Relaxed crystal structures

Cs2MgSn3O8 (R-3m), relaxed in r2SCAN:
{"group": "R-3m", "cell": {"a": 6.318, "c": 21.139}, "sites": [["Mg", "3a", 0, 0, 0], ["Sn", "9e", 0.5, 0, 0], ["Cs", "6c", 0, 0, 0.1641], ["O", "6c", 0, 0, 0.3847], ["O", "18h", -0.1706, 0.1706, 0.049]]}

Cs2Mg3Sn3O10 (C2/m), relaxed in r2SCAN:
{"group": "C2/m", "cell": {"a": 15.799, "b": 3.262, "c": 10.666, "beta": 93.03}, "sites": [["Mg", "2a", 0, 0, 0], ["Mg", "4i", 0.0528, 0.5, 0.284], ["Sn", "4i", 0.1616, 0.5, -0.0001], ["Sn", "2c", 0, 0, 0.5], ["O", "4i", 0.0588, 0.5, 0.1027], ["O", "4i", 0.8896, 0, 0.0966], ["O", "4i", 0.2276, 0, 0.0985], ["O", "4i", 0.0943, 0, 0.3719], ["O", "4i", 0.9494, 0.5, 0.3914], ["Cs", "4i", 0.2902, 0.5, 0.3338]]}

K2Mg3Sn3O10 (C2/m), no spin, relaxed in r2SCAN:
{"group": "C2/m", "cell": {"a": 15.902, "b": 3.207, "c": 10.387, "beta": 97.92}, "sites": [["Mg", "2a", 0, 0, 0], ["Mg", "4i", 0.06, 0.5, 0.2918], ["Sn", "4i", 0.1619, 0.5, 0.0028], ["Sn", "2c", 0, 0, 0.5], ["O", "4i", 0.0644, 0.5, 0.1068], ["O", "4i", 0.8944, 0, 0.0983], ["O", "4i", 0.2347, 0, 0.1048], ["O", "4i", 0.0989, 0, 0.3902], ["O", "4i", 0.9512, 0.5, 0.3791], ["K", "4i", 0.3136, 0.5, 0.3176]]}

Cs2Sc2Sn3O10 (C2/m), no spin, relaxed in r2SCAN:
{"group": "C2/m", "cell": {"a": 15.023, "b": 3.249, "c": 10.438, "beta": 91.5}, "sites": [["Sn", "2a", 0, 0, 0], ["Sn", "4i", 0.9922, 0.5, 0.2722], ["Sc", "4i", 0.1603, 0, 0.4975], ["O", "4i", 0.0657, 0.5, 0.0936], ["O", "4i", 0.9265, 0, 0.1617], ["O", "4i", 0.062, 0, 0.3387], ["O", "4i", 0.8958, 0.5, 0.3971], ["O", "4i", 0.2191, 0.5, 0.404], ["Cs", "4i", 0.2439, 0, 0.1797]]}
